Relaxed structures from a DFT study of the coincidence interface of B20 CoSi(001) with O-terminated α-quartz SiO2(0001)

They can include metastable forms and reference structures, such as a clean host or a free molecule. Learned potentials proposed many of the starting structures, and made any amorphous part.

A slab (Co68O84Si103), relaxed in r2SCAN with the first 21 atoms held:
255
Lattice="8.7644 0 0 -4.3822 17.5288 0 0 0 31.2705" pbc="T T F"
Si 1.695 1.97 24.104
Si 6.077 4.474 24.104
Si 1.695 6.979 24.104
Si 6.077 9.483 24.104
Si 1.695 11.987 24.104
Si -2.687 14.491 24.104
Si 1.695 16.995 24.104
O 1.939 0.484 24.743
O 6.322 2.988 24.743
O 1.939 5.492 24.743
O 6.322 7.996 24.743
O 1.939 10.5 24.743
O -2.443 13.004 24.743
O 1.939 15.508 24.743
O 5.561 0.484 25.271
O 1.179 2.988 25.271
O 5.561 5.492 25.271
O 1.179 7.996 25.271
O 5.561 10.5 25.271
O 1.179 13.004 25.271
O -3.204 15.508 25.271
Co 3.991 0.811 6.048
Si 0.417 3.008 5.986
Si 4.798 3.008 5.984
Co -0.386 5.23 6.046
Co 3.992 5.233 6.04
Si 0.421 7.421 6.022
Si 4.8 7.426 6.022
Si -3.964 16.132 6.044
Si 0.414 16.132 6.042
Co 8.375 0.81 6.052
Co -0.393 9.616 6.102
Co 3.988 9.62 6.109
Si 0.419 11.788 6.079
Si 4.802 11.788 6.091
Co -0.397 13.96 6.117
Co 3.988 13.962 6.127
Si 1.806 0.877 6.624
Si 6.186 0.876 6.618
Si 1.807 5.294 6.61
Si 6.19 5.294 6.603
Si 1.802 9.677 6.663
Si 6.185 9.675 6.663
Si -2.584 14.024 6.692
Si 1.797 14.022 6.685
Co 2.646 3.049 6.814
Co 7.03 3.049 6.81
Co -1.732 7.45 6.853
Co 2.645 7.451 6.863
Co -1.738 11.814 6.932
Co 2.647 11.811 6.934
Co -1.737 16.168 6.882
Co 2.647 16.167 6.876
Si -0.367 1.732 8.117
Si 4.006 1.726 8.117
Co 0.513 3.962 8.102
Co 4.896 3.964 8.094
Si -0.362 6.125 8.139
Si 4.012 6.127 8.127
Co -3.867 17.097 8.149
Co 0.502 17.094 8.148
Co 0.527 8.345 8.157
Co 4.89 8.353 8.157
Si -0.363 10.497 8.199
Si 4.013 10.501 8.222
Co 0.515 12.713 8.218
Co 4.901 12.72 8.225
Si -0.379 14.859 8.201
Si 4.014 14.865 8.213
Si 2.643 3.947 8.908
Si 7.033 3.947 8.912
Si 2.642 17.082 8.947
Co 1.762 1.788 8.985
Co 6.147 1.797 8.965
Co 1.76 6.187 9.015
Co 6.144 6.189 8.981
Si -1.738 8.326 8.963
Si 2.652 8.319 8.993
Si -1.743 17.067 8.976
Co 1.763 10.547 9.084
Co -2.629 10.554 9.085
Si -1.74 12.678 9.059
Si 2.648 12.689 9.051
Co -2.613 14.918 9.1
Co 1.754 14.912 9.062
Co 3.945 5.269 10.243
Co 3.937 0.881 10.27
Co 8.349 0.892 10.259
Si 0.45 3.116 10.334
Si 4.839 3.114 10.3
Co -0.416 5.251 10.271
Co -0.426 9.602 10.3
Si 0.483 7.498 10.43
Si 4.827 7.485 10.378
Co 3.939 9.624 10.37
Co -0.438 13.999 10.376
Co 3.981 14.007 10.387
Si 0.421 16.237 10.369
Si -3.914 16.274 10.378
Si 0.428 11.808 10.465
Si 4.865 11.863 10.513
Si 6.203 0.945 11.087
Co 2.701 3.089 11.102
Si 6.211 5.32 11.082
Co 2.702 16.252 11.145
Si 1.831 0.959 11.154
Co 7.087 3.086 11.162
Si 1.823 5.319 11.157
Co 2.696 7.431 11.24
Co -1.661 7.465 11.189
Si 1.804 9.65 11.23
Si 6.246 9.706 11.22
Si 1.842 14.078 11.233
Co -1.695 11.839 11.296
Co 2.736 11.828 11.289
Si -2.569 14.031 11.298
Co -1.715 16.19 11.277
Co 4.868 4.036 12.369
Co 0.477 17.186 12.393
Co 0.478 4.01 12.463
Co 4.842 8.378 12.466
Co 0.522 12.759 12.48
Co -3.878 17.215 12.465
Si 4.033 1.811 12.64
Co 0.524 8.359 12.633
Si 4.049 15.038 12.594
Si -0.336 1.797 12.703
Si -0.336 6.177 12.687
Si 3.998 6.182 12.725
Co 4.924 12.796 12.691
Si -0.519 14.69 12.654
Si 3.948 10.439 12.796
Co 6.217 1.884 13.219
Si 2.712 3.985 13.182
Co 6.182 6.273 13.213
Co 1.75 10.541 13.24
Si 2.632 17.249 13.242
Co 1.847 1.881 13.262
Si 6.948 4.154 13.312
Si -1.758 8.411 13.271
Co -2.613 10.575 13.284
Co 1.847 15.155 13.286
Co 1.854 6.172 13.402
Si -1.67 17.275 13.353
Si 2.492 12.642 13.456
Co -2.703 15.049 13.676
Si 2.578 8.364 13.842
Si -0.403 10.393 13.77
Co -0.24 15.851 14.389
Co 3.686 14.046 14.531
Co -0.584 3.019 14.637
Si -2.795 12.93 14.796
Co 1.395 14.058 15.164
Si 6.03 2.147 15.264
Si 1.734 5.095 15.253
Si 6.066 6.607 15.25
O 2.958 8.708 15.44
O -0.215 10.339 15.424
Si -3.027 16.358 15.403
O 4.6 12.822 15.817
O 0.291 4.528 15.904
O -1.684 12.391 15.884
O -4.294 17.279 15.859
O -0.093 14.912 15.98
O 4.714 2.505 16.086
O 4.826 7.082 16.111
O 7.329 1.873 16.235
O 2.867 4.425 16.193
O 2.849 14.607 16.185
O -1.48 6.489 16.272
O -1.945 16.672 16.58
Si 3.852 8.231 16.723
Si -0.781 11.251 16.655
Si 8.293 0.768 17.013
Si -0.437 5.536 17.031
Si 3.878 3.501 17.078
Si 3.811 13.599 17.071
Si -0.652 15.855 17.187
O 4.759 9.402 17.364
O 0.462 11.971 17.407
O 0.712 6.51 17.541
O 0.684 1.686 17.61
O 4.969 4.492 17.695
O -1.6 10.303 17.674
O 0.473 16.907 17.652
O 4.937 14.497 17.772
O 3.019 7.518 17.884
O 2.975 12.561 17.945
O 3.013 17.497 18.049
O 3.094 2.563 18.096
O 7.576 4.641 18.096
O -1.227 14.93 18.351
Si 5.931 9.61 18.504
Si 1.57 12.031 18.623
Si 1.768 6.943 18.722
Si 1.749 1.993 18.812
Si 6.134 4.462 18.842
Si 1.652 16.991 18.788
Si -2.679 14.526 18.951
O 6.305 8.183 19.18
O 1.808 10.569 19.233
O 1.911 15.518 19.355
O 2.038 0.591 19.521
O 6.197 2.997 19.455
O 2.116 5.58 19.485
O -2.514 13.041 19.477
O 1.175 8.08 19.672
O 5.449 10.601 19.666
O 1.112 13.08 19.742
O 1.172 3.135 19.773
O 5.811 5.673 19.808
O 5.591 0.509 19.905
O -3.169 15.637 19.975
Si 5.96 7.165 20.442
Si 1.47 9.499 20.435
Si 1.433 14.473 20.527
Si 5.794 1.947 20.634
Si 1.482 4.525 20.575
Si -2.972 11.917 20.56
Si -2.888 17.079 20.662
O 0.078 5.075 21.121
O 4.554 7.555 21.109
O 0.074 0.057 21.2
O 4.391 2.422 21.236
O 0.121 9.94 21.173
O 4.433 12.405 21.245
O 0.071 15.006 21.189
O 2.731 9.374 21.416
O -1.592 7.083 21.487
O -1.732 11.729 21.545
O 2.667 14.32 21.535
O 7.014 1.898 21.663
O 2.618 4.317 21.671
O -1.704 16.936 21.717
Si -0.61 6.035 22.274
Si 3.805 8.467 22.258
Si -0.57 10.888 22.316
Si 3.787 13.441 22.333
Si 8.157 0.981 22.369
Si 3.77 3.417 22.379
Si -0.578 15.956 22.361
O 0.572 1.93 22.903
O 4.938 4.367 22.911
O 0.568 6.907 22.911
O 4.945 9.409 22.895
O 0.573 11.87 22.885
O 4.96 14.395 22.882
O 0.602 16.903 22.888
O 7.363 5.101 23.304
O 3.028 7.545 23.317
O 7.458 0.024 23.438
O -1.297 9.987 23.419
O 3.058 12.562 23.445
O -1.3 15.013 23.428
O 3.09 2.491 23.479

A slab (Co69O84Si104), relaxed in r2SCAN with the first 21 atoms held:
257
Lattice="8.7644 0 0 -4.3822 17.5288 0 0 0 31.2705" pbc="T T F"
Si 1.695 1.97 24.104
Si 6.077 4.474 24.104
Si 1.695 6.979 24.104
Si 6.077 9.483 24.104
Si 1.695 11.987 24.104
Si -2.687 14.491 24.104
Si 1.695 16.995 24.104
O 1.939 0.484 24.743
O 6.322 2.988 24.743
O 1.939 5.492 24.743
O 6.322 7.996 24.743
O 1.939 10.5 24.743
O -2.443 13.004 24.743
O 1.939 15.508 24.743
O 5.561 0.484 25.271
O 1.179 2.988 25.271
O 5.561 5.492 25.271
O 1.179 7.996 25.271
O 5.561 10.5 25.271
O 1.179 13.004 25.271
O -3.204 15.508 25.271
Co 3.886 1.054 5.845
Co 8.269 1.055 5.847
Si 0.31 3.247 5.784
Si 4.692 3.245 5.782
Co -0.497 5.462 5.831
Co 3.884 5.461 5.827
Si 0.307 7.653 5.801
Si 4.69 7.656 5.798
Si -4.07 16.383 5.832
Si 0.311 16.382 5.829
Co -0.502 9.856 5.875
Co 3.88 9.858 5.875
Si 0.308 12.03 5.854
Si 4.69 12.034 5.856
Co -0.502 14.21 5.897
Co 3.881 14.213 5.902
Si 1.699 1.12 6.417
Si 6.08 1.121 6.414
Si 1.698 5.524 6.398
Si 6.08 5.526 6.396
Si 1.693 9.915 6.442
Si 6.075 9.917 6.441
Si -2.69 14.273 6.467
Si 1.692 14.273 6.468
Co 2.539 3.283 6.613
Co 6.922 3.285 6.613
Co -1.845 7.685 6.635
Co 2.536 7.684 6.633
Co -1.848 12.059 6.698
Co 2.535 12.059 6.698
Co -1.841 16.417 6.671
Co 2.541 16.418 6.667
Si -0.473 1.972 7.92
Si 3.903 1.966 7.92
Co 0.404 4.199 7.9
Co 4.789 4.199 7.894
Si -0.48 6.353 7.92
Si 3.902 6.358 7.911
Co 0.396 8.584 7.93
Co 4.778 8.588 7.928
Co -3.973 17.342 7.941
Co 0.405 17.339 7.94
Si -0.483 10.738 7.977
Si 3.903 10.745 7.978
Co 0.4 12.962 7.989
Co 4.783 12.965 7.992
Si -0.479 15.11 7.986
Si 3.903 15.112 7.993
Si 2.536 4.178 8.708
Si 6.922 4.178 8.718
Si -1.853 8.567 8.746
Si 2.531 8.558 8.746
Co 1.656 2.029 8.788
Co 6.043 2.033 8.777
Co 1.649 6.41 8.791
Co 6.036 6.416 8.77
Co 1.647 10.793 8.847
Co 6.029 10.803 8.849
Si -1.85 12.936 8.818
Si 2.534 12.932 8.823
Si -1.846 17.317 8.765
Si 2.541 17.319 8.753
Co -2.726 15.169 8.864
Co 1.657 15.159 8.857
Co 3.838 5.498 10.037
Co 3.842 1.116 10.073
Co 8.239 1.13 10.064
Si 0.341 3.348 10.143
Si 4.735 3.347 10.11
Co -0.536 5.483 10.068
Si 0.329 7.71 10.14
Si 4.712 7.715 10.131
Co -0.548 9.86 10.117
Co 3.827 9.873 10.108
Si 0.339 12.094 10.21
Si 4.716 12.107 10.25
Co 3.857 14.25 10.16
Co -0.535 14.258 10.153
Si -4.024 16.512 10.172
Si 0.337 16.491 10.159
Si 6.108 1.188 10.912
Co 2.598 3.325 10.912
Si 1.707 5.533 10.947
Si 6.096 5.557 10.901
Si 1.731 1.2 10.959
Co 6.982 3.326 10.98
Co 2.575 7.634 10.973
Co -1.803 7.685 10.978
Si 1.708 9.893 10.97
Si 6.089 9.927 10.974
Si -2.684 14.322 11.045
Si 1.75 14.319 11.048
Co -1.804 16.457 11.046
Co 2.611 16.478 10.97
Co 2.578 12.049 11.101
Co -1.801 12.067 11.065
Co 4.759 4.266 12.181
Co 0.361 8.569 12.249
Co 4.723 8.609 12.216
Co 0.39 17.422 12.211
Co 0.359 4.26 12.265
Co 0.376 12.987 12.318
Co -3.987 17.452 12.254
Co 4.803 13.017 12.4
Si -0.473 15.102 12.409
Si -0.449 2.034 12.539
Si 3.93 2.048 12.468
Si -0.476 6.403 12.493
Si 3.886 6.383 12.503
Si -0.5 10.71 12.522
Si 3.886 10.73 12.547
Si 3.959 15.231 12.455
Si 2.591 4.216 13.007
Co 1.736 2.119 13.067
Co 6.114 2.116 13.054
Co 6.049 6.522 13.07
Si 2.528 8.531 13.092
Si -1.872 8.633 13.108
Co 1.783 15.371 13.136
Si 2.539 17.48 13.07
Si 6.824 4.392 13.156
Co 1.728 6.383 13.227
Co 1.689 10.696 13.169
Co 6.064 10.754 13.171
Si -1.771 13.072 13.214
Si -1.785 17.522 13.171
Co -2.703 15.353 13.312
Si 2.376 12.8 13.358
Co -0.337 16.15 14.259
Co 3.68 14.143 14.435
Co -0.697 3.255 14.465
Co -2.911 12.184 14.828
Co 1.379 14.232 15.012
Si 5.99 2.377 15.136
Si 1.585 5.28 15.121
Si 5.851 6.941 15.121
Si 1.556 10.102 15.208
Si -3.134 16.35 15.259
O 4.344 12.797 15.667
O -0.189 14.963 15.73
O 4.409 17.334 15.708
O 0.105 4.795 15.769
O 4.586 7.619 15.829
O 4.654 2.758 15.931
O 0.162 9.998 15.985
O 7.198 1.866 16.114
O 2.705 4.584 16.077
O 2.73 9.46 16.102
O 2.8 14.665 16.09
O 6.988 6.683 16.229
O -1.851 11.79 16.203
O -2.05 16.591 16.458
Si 8.162 0.767 16.881
Si -0.662 5.742 16.936
Si 3.762 8.506 16.934
Si 3.718 3.628 16.955
Si -0.745 10.97 16.984
Si 3.719 13.58 16.973
Si -0.747 15.766 17.041
O 0.497 6.681 17.516
O 0.518 1.671 17.565
O 0.364 11.957 17.643
O 0.361 16.797 17.588
O 4.739 4.583 17.738
O 4.801 9.435 17.702
O 4.872 14.425 17.695
O 2.947 7.477 17.85
O 2.926 2.58 17.86
O 2.879 12.597 17.908
O 2.895 17.428 17.876
O 7.367 4.774 17.958
O -1.394 9.968 18.068
O -1.284 14.761 18.154
Si 1.656 1.977 18.692
Si 1.639 6.971 18.672
Si 1.574 12.032 18.726
Si 1.572 16.933 18.687
Si 5.992 4.449 18.787
Si 6.015 9.472 18.798
Si -2.72 14.435 18.843
O 6.149 2.939 19.284
O 6.26 7.974 19.33
O 1.9 10.563 19.292
O 1.881 15.488 19.309
O 2.013 0.584 19.4
O 1.953 5.562 19.364
O -2.586 12.965 19.435
O 1.145 3.098 19.715
O 1.145 8.099 19.686
O 5.547 0.477 19.8
O 5.723 5.498 19.946
O 1.183 13.047 19.891
O -3.107 15.606 19.855
O 5.572 10.476 19.959
Si 5.811 1.913 20.519
Si 1.466 4.489 20.508
Si 1.462 9.502 20.467
Si 5.889 6.985 20.578
Si -2.958 11.93 20.636
Si 1.46 14.501 20.553
Si -2.862 17.052 20.556
O 0.114 0.003 21.157
O 4.456 2.411 21.208
O 0.091 5 21.158
O 4.492 7.447 21.21
O 0.1 9.995 21.16
O 0.088 15.023 21.193
O 4.423 12.429 21.267
O 7.072 1.852 21.503
O 2.685 4.314 21.525
O 2.696 9.329 21.474
O -1.647 6.953 21.598
O -1.702 11.88 21.624
O 2.701 14.414 21.561
O -1.679 16.939 21.62
Si 8.174 0.946 22.3
Si 3.794 3.416 22.319
Si -0.579 5.955 22.317
Si 3.792 8.447 22.305
Si -0.577 10.934 22.324
Si 3.781 13.476 22.345
Si -0.588 15.976 22.342
O 0.563 1.892 22.899
O 4.949 4.369 22.896
O 0.592 6.88 22.893
O 4.943 9.401 22.899
O 0.587 11.881 22.894
O 4.963 14.414 22.891
O 0.575 16.919 22.908
O 7.429 0.026 23.377
O 3.056 2.523 23.416
O 7.428 5.028 23.376
O 3.046 7.554 23.4
O -1.312 10.003 23.398
O 3.047 12.591 23.45
O -1.321 15.043 23.411

A slab (Co70O84Si105), relaxed in r2SCAN with the first 21 atoms held:
259
Lattice="8.7644 0 0 -4.3822 17.5288 0 0 0 31.2705" pbc="T T F"
Si 1.695 1.97 24.104
Si 6.077 4.474 24.104
Si 1.695 6.979 24.104
Si 6.077 9.483 24.104
Si 1.695 11.987 24.104
Si -2.687 14.491 24.104
Si 1.695 16.995 24.104
O 1.939 0.484 24.743
O 6.322 2.988 24.743
O 1.939 5.492 24.743
O 6.322 7.996 24.743
O 1.939 10.5 24.743
O -2.443 13.004 24.743
O 1.939 15.508 24.743
O 5.561 0.484 25.271
O 1.179 2.988 25.271
O 5.561 5.492 25.271
O 1.179 7.996 25.271
O 5.561 10.5 25.271
O 1.179 13.004 25.271
O -3.204 15.508 25.271
Si 0.563 3.505 5.742
Si 4.946 3.505 5.737
Si 0.566 7.905 5.745
Si 4.947 7.904 5.74
Co -0.242 1.318 5.806
Co 4.14 1.318 5.801
Co -0.242 5.716 5.786
Co 4.138 5.716 5.781
Co -0.234 10.111 5.811
Co 4.145 10.109 5.803
Si 0.577 12.291 5.785
Si 4.958 12.294 5.785
Co -0.235 14.477 5.839
Co 4.146 14.479 5.841
Si 0.572 16.65 5.779
Si -3.811 16.652 5.784
Si 6.334 5.78 6.348
Si 1.952 1.382 6.375
Si 6.336 1.383 6.371
Si 1.951 5.779 6.352
Si -2.424 10.171 6.368
Si 1.96 10.17 6.379
Si -2.424 14.539 6.405
Si 1.959 14.539 6.406
Co 2.792 3.544 6.571
Co 7.176 3.544 6.572
Co -1.586 7.937 6.574
Co 2.793 7.936 6.576
Co -1.577 12.321 6.626
Co 2.802 12.32 6.626
Co -1.581 16.683 6.623
Co 2.801 16.681 6.626
Co 0.657 0.076 7.899
Co 5.046 0.077 7.893
Si -0.223 2.232 7.883
Si 4.156 2.231 7.875
Co 0.655 4.458 7.858
Co 5.041 4.46 7.852
Si -0.222 6.615 7.873
Si 4.158 6.62 7.865
Co 0.663 8.84 7.87
Co 5.05 8.838 7.863
Si -0.206 10.998 7.908
Si 4.166 10.996 7.894
Co 0.678 13.226 7.918
Co 5.052 13.223 7.921
Si -0.214 15.372 7.93
Si 4.171 15.372 7.937
Si 7.179 0.049 8.719
Si 2.783 0.054 8.713
Co 6.297 2.295 8.743
Si 2.786 4.442 8.665
Si 7.174 4.441 8.675
Co 6.29 6.68 8.722
Si -1.583 8.818 8.687
Si 2.789 8.807 8.689
Co -2.468 11.051 8.746
Si -1.58 13.203 8.743
Co 1.903 2.296 8.75
Co 1.904 6.676 8.751
Co 1.924 11.052 8.788
Si 2.812 13.189 8.754
Co -2.464 15.434 8.809
Co 1.923 15.423 8.811
Co -0.287 1.387 10.033
Co 4.074 1.382 10.015
Co -0.293 5.755 10.022
Co 4.08 5.767 9.998
Co -0.256 10.119 10.038
Co 4.091 10.101 9.998
Si 0.584 3.613 10.108
Si 4.977 3.608 10.065
Si 0.593 7.98 10.106
Si 4.978 7.976 10.121
Si 0.626 12.358 10.139
Co -0.245 14.52 10.096
Co 4.134 14.501 10.1
Si -3.775 16.772 10.135
Si 0.597 16.77 10.097
Si 4.977 12.314 10.156
Si 6.333 5.818 10.845
Si -2.424 10.16 10.837
Si 1.965 1.465 10.929
Si 6.361 1.457 10.885
Co 2.843 3.587 10.862
Co 7.227 3.591 10.942
Si 1.948 5.801 10.907
Co -1.549 7.956 10.934
Co 2.84 7.903 10.955
Si 2.019 10.163 10.955
Co -1.511 12.349 10.952
Co 2.864 12.28 11.018
Si -2.378 14.58 10.978
Si 2.03 14.561 10.977
Co -1.552 16.746 10.995
Co 2.86 16.709 10.971
Co 4.985 0.205 12.135
Co 4.978 4.525 12.128
Co 0.611 0.182 12.23
Co 0.593 4.553 12.206
Co 0.644 8.846 12.224
Co 0.734 13.235 12.246
Co 5.07 13.235 12.222
Co 4.988 8.934 12.257
Si -0.181 15.448 12.303
Si 4.136 2.32 12.443
Si -0.156 11.007 12.372
Si 4.218 15.473 12.394
Si -0.249 6.684 12.476
Si 4.112 6.651 12.499
Si -0.256 2.309 12.555
Co -2.334 11.038 12.882
Co 6.324 2.345 13.047
Co 1.932 2.411 13.026
Si 2.824 4.495 12.954
Co 6.271 6.794 12.981
Si 7.099 0.178 13.067
Si 7.029 4.675 13.087
Si 2.787 8.786 13.074
Si -1.558 8.898 13.109
Si 2.745 0.287 13.164
Co 1.938 6.635 13.213
Si 4.219 10.948 13.213
Co 1.992 11.022 13.197
Si -1.693 13.147 13.244
Si 2.834 13.177 13.183
Co 2.032 15.512 13.207
Co -2.433 15.627 13.25
Co -0.191 14.343 14.177
Co -0.007 16.69 14.179
Co 4.447 14.354 14.34
Co -0.65 3.543 14.464
Co 5.834 9.769 14.674
Co 5.557 12.235 14.72
Si 1.606 5.406 15.04
Si 6.075 7.416 15.038
Si 6.152 2.598 15.198
Si 1.624 10.26 15.166
Si 1.699 15.21 15.298
Si -3.345 16.282 15.296
O 4.671 2.992 15.749
O 0.105 4.957 15.705
O 4.276 17.377 15.736
O 4.718 8.026 15.765
O 0.183 9.973 15.829
O 4.213 13.081 15.76
O 0.045 15.394 15.828
O -2.212 11.083 15.919
O 2.673 4.689 16.037
O 7.003 6.839 16.224
O 2.722 9.628 16.161
O 6.789 1.607 16.308
O -2.157 16.645 16.398
O 2.408 14.754 16.648
Si -0.885 10.734 16.831
Si 3.671 3.661 16.852
Si -0.713 5.824 16.909
Si 7.991 0.734 16.953
Si 3.735 8.628 16.951
Si 3.511 13.615 17.113
Si -0.882 15.95 17.124
O 0.044 11.879 17.54
O 0.331 1.705 17.588
O 2.808 2.532 17.609
O 0.449 6.687 17.578
O 2.915 7.474 17.703
O 4.619 4.516 17.822
O 7.254 4.802 17.839
O 2.639 12.46 17.803
O 0.182 16.9 17.844
O 4.675 9.487 17.903
O -1.429 9.73 17.958
O 4.626 14.345 17.991
O -1.457 14.72 17.956
O 2.866 17.294 17.986
Si 1.597 1.999 18.582
Si 1.665 6.967 18.638
Si 1.303 11.984 18.621
Si 5.947 4.423 18.765
Si 6.01 9.4 18.839
Si 1.52 16.923 18.822
Si -2.78 14.417 18.883
O 1.673 10.544 19.226
O 1.98 0.615 19.317
O 6.192 2.923 19.274
O 2.029 5.577 19.338
O 6.221 7.895 19.338
O 1.786 15.455 19.384
O -2.496 12.974 19.486
O 1.204 3.139 19.635
O 1.203 8.067 19.693
O 0.958 13.036 19.773
O 5.596 0.479 19.941
O -3.008 15.64 19.873
O 5.718 5.44 19.965
O 5.766 10.456 20.002
Si 1.497 4.511 20.469
Si 1.437 9.488 20.458
Si -2.835 17.115 20.53
Si 5.847 1.958 20.555
Si 5.865 6.925 20.602
Si 1.361 14.406 20.558
Si -2.877 11.924 20.672
O 0.133 0.036 21.142
O 0.111 5.016 21.109
O 4.48 2.467 21.21
O 4.474 7.42 21.223
O 0.091 9.921 21.217
O 0.028 14.974 21.24
O 4.476 12.373 21.276
O 2.736 9.378 21.402
O 7.105 1.922 21.542
O 2.675 4.324 21.53
O 2.639 14.226 21.508
O -1.662 6.921 21.61
O -1.636 17.022 21.583
O -1.65 11.904 21.688
Si 8.183 0.96 22.302
Si 3.788 3.44 22.327
Si -0.572 5.928 22.302
Si 3.788 8.47 22.281
Si 3.788 13.411 22.339
Si -0.603 16.01 22.337
Si -0.553 10.911 22.356
O 0.575 1.896 22.901
O 4.931 4.4 22.914
O 0.587 6.857 22.897
O 4.957 9.402 22.881
O 0.626 11.87 22.87
O 4.942 14.389 22.887
O 0.583 16.918 22.902
O 7.427 0.023 23.358
O 3.057 2.527 23.414
O 7.436 4.988 23.354
O 3.013 7.606 23.379
O -1.296 10.005 23.44
O -1.359 15.107 23.411
O 3.079 12.547 23.474
